Relaxed point defects in AsN23Hf12Li24 (P31m)

Each is one defect in a periodic cell, named by the atoms that it adds and removes. Nearby atoms may have rearranged, and its site needn't be the most stable one. Unless it was free, the lattice is the bulk crystal's, which may come from another functional.

One N vacancy (As2Hf24Li48N45), relaxed in r2SCAN:
119
Lattice="0 0 11.0548 11.3256 0 0 -5.6628 9.8083 0" pbc="T T T"
N 5.666 0 1.183
N 2.891 1.661 1.198
N 8.432 1.683 1.181
N -0.004 3.34 1.19
N 5.662 3.266 1.192
N -2.83 4.904 1.193
N 2.832 4.904 1.193
N 0 6.542 1.192
N 5.659 6.468 1.19
N -2.771 8.147 1.198
N 2.769 8.126 1.181
As 11.293 0 1.625
Li 3.817 0 2.082
Li 9.084 0 2.115
Li 6.597 1.62 2.058
Li -1.876 3.301 2.065
Li 3.785 3.275 2.076
Li 0.944 4.913 2.075
Li 6.607 4.895 2.075
Li -1.878 6.533 2.076
Li 3.786 6.507 2.065
Li 0.934 8.189 2.058
Li 1.079 1.891 2.2
Li 6.742 7.917 2.2
Li 5.702 0 3.412
Li 2.892 1.614 3.41
Li 8.446 1.779 3.384
Li -0.038 3.326 3.43
Li 5.684 3.256 3.394
Li 2.831 4.906 3.395
Li 8.494 4.903 3.395
Li 5.625 6.483 3.43
Li 0.021 6.552 3.394
Li 2.783 8.029 3.384
Li -2.771 8.194 3.41
Li 11.308 0 3.813
N 3.811 0 4.285
N 6.624 1.633 4.298
N -1.886 3.302 4.298
N 3.787 3.261 4.278
N 0.947 4.913 4.294
N 6.61 4.895 4.294
N -1.876 6.548 4.278
N 3.777 6.506 4.298
N 0.961 8.175 4.298
N 0.954 1.684 4.393
N 6.616 8.124 4.393
Hf 2.011 0 5.502
Hf 4.739 1.644 5.51
Hf 1.925 3.288 5.48
Hf 7.549 3.276 5.516
Hf 4.732 4.837 5.514
Hf -0.931 4.971 5.514
Hf -3.738 6.52 5.48
Hf 1.887 6.532 5.516
Hf -0.924 8.165 5.51
Hf 7.488 0 5.551
Hf -0.926 1.865 5.585
Hf 4.736 7.943 5.585
N 5.701 0 6.726
N 2.913 1.659 6.719
N 8.453 1.667 6.7
N 5.67 3.268 6.724
N -2.827 4.92 6.724
N 2.836 4.889 6.724
N 0.007 6.541 6.724
N -2.75 8.15 6.719
N 2.79 8.142 6.7
N -0.006 3.349 6.752
N 5.656 6.46 6.752
As 11.316 0 7.077
Li 3.805 0 7.61
Li 6.601 1.663 7.622
Li -1.926 3.343 7.644
Li 3.791 3.265 7.611
Li 0.955 4.921 7.612
Li 6.618 4.887 7.612
Li -1.872 6.543 7.611
Li 3.737 6.465 7.644
Li 0.938 8.146 7.622
Li 9.153 0 7.695
Li 1.116 1.878 7.738
Li -4.547 7.93 7.738
Li 5.671 0 8.934
Li 8.486 1.693 8.946
Li 5.662 3.274 8.947
Li -0.001 6.534 8.947
Li 2.824 8.115 8.946
Li 2.905 1.617 8.964
Li -0.042 3.317 8.954
Li -2.844 4.939 8.952
Li 2.819 4.869 8.952
Li 5.62 6.492 8.954
Li -2.758 8.191 8.964
Li 11.323 0 9.267
N 3.796 0 9.822
N 6.609 1.639 9.808
N -1.904 3.298 9.813
N 3.779 3.259 9.822
N 0.935 4.899 9.82
N 6.598 4.909 9.82
N -1.884 6.549 9.822
N 3.758 6.51 9.813
N 0.946 8.169 9.808
N 9.405 0 9.891
N 0.959 1.659 9.901
N -4.704 8.149 9.901
Hf 1.992 0 11.04
Hf 7.534 0 10.981
Hf 10.323 1.728 11.021
Hf 1.884 3.27 11.021
Hf -0.944 4.928 11.047
Hf 4.719 4.88 11.047
Hf 7.546 6.538 11.021
Hf 4.66 8.081 11.021
Hf 4.734 1.644 11.051
Hf 7.538 3.284 11.052
Hf 1.875 6.524 11.052
Hf -0.928 8.164 11.051
